Relaxed surfaces of La2GeSi3 (Imm2)

Miller indices refer to the conventional cell with roughly a = 4.3 Å, b = 4.3 Å, c = 14.1 Å. A slab's termination, or an adsorbate's site, needn't be the most stable one. Unless it was free, the lattice is the bulk crystal's, which may come from another functional.

A (112) slab (3 Ge, 6 La and 9 Si atoms), relaxed in RPBE with the first 10 atoms held:
18
Lattice="6.2007 0 0 -0.0546 7.793 0 0 0 22.3128" pbc="T T F"
Si 0 0.037 6.595
Si 4.458 4.04 6.589
La 3.065 1.202 7.169
La 1.482 5.117 7.19
Ge 0.022 2.362 7.312
Si 4.526 6.228 7.46
Si 3.046 6.636 9.414
Si 1.523 2.831 9.454
La 4.623 3.921 9.926
La -0.055 7.778 9.909
Ge 3.164 1.098 10.397
Si 1.486 5.011 10.397
Si 0.037 5.437 12.361
Si 4.626 1.562 12.485
La 1.554 2.712 12.65
La 3.104 6.568 12.646
Si 4.603 3.803 13.203
Ge 0.041 7.664 13.387

A (112) slab with N added as an adsorbate (3 Ge, 6 La, 1 N and 9 Si atoms), relaxed in RPBE with the first 10 atoms held:
19
Lattice="6.2007 0 0 -0.0546 7.793 0 0 0 22.3128" pbc="T T F"
Ge 0.026 7.669 6.428
Si 4.608 3.809 6.608
La 1.55 2.718 7.158
La 3.103 6.575 7.167
Si 4.622 1.574 7.35
Si 0.041 5.445 7.461
Ge 3.1 1.105 9.418
Si 1.523 5.011 9.414
La 4.623 3.921 9.887
La -0.055 7.778 9.904
Si 1.467 2.863 10.394
Si 3.035 6.666 10.42
Si 4.645 6.183 12.211
Ge -0.012 2.447 12.407
La 1.523 5.238 12.785
La 2.989 1.051 12.856
Si 4.463 4.062 13.209
Si 5.965 0.171 13.568
N 1.32 7.397 13.733

A (112) slab with N added as an adsorbate (3 Ge, 6 La, 1 N and 9 Si atoms), relaxed in RPBE with the first 10 atoms held:
19
Lattice="6.2007 0 0 -0.0546 7.793 0 0 0 22.3128" pbc="T T F"
Si 0 0.037 6.595
Si 4.458 4.04 6.589
La 3.065 1.202 7.169
La 1.482 5.117 7.19
Ge 0.022 2.362 7.312
Si 4.526 6.228 7.46
Si 3.046 6.636 9.414
Si 1.523 2.831 9.454
La 4.623 3.921 9.926
La -0.055 7.778 9.909
Ge 3.12 1.061 10.45
Si 1.526 4.991 10.416
Si 6.153 5.502 12.223
Si 4.704 1.504 12.358
La 1.657 2.858 12.844
La 3.072 6.463 12.822
Ge 0.012 7.642 13.428
Si 4.86 3.675 13.472
N 3.28 4.312 13.716

A (112) slab (3 Ge, 6 La and 9 Si atoms), relaxed in RPBE with the first 10 atoms held:
18
Lattice="6.2007 0 0 -0.0546 7.793 0 0 0 22.3128" pbc="T T F"
Ge 0.026 7.669 6.428
Si 4.608 3.809 6.608
La 1.55 2.718 7.158
La 3.103 6.575 7.167
Si 4.622 1.574 7.35
Si 0.041 5.445 7.461
Ge 3.1 1.105 9.418
Si 1.523 5.011 9.414
La 4.623 3.921 9.887
La -0.055 7.778 9.904
Si 1.437 2.827 10.371
Si 3.084 6.639 10.383
Si 4.523 6.24 12.366
Ge 0.007 2.38 12.541
La 3.051 1.216 12.642
La 1.477 5.132 12.619
Si 0.008 0.043 13.214
Si 4.426 4.044 13.218
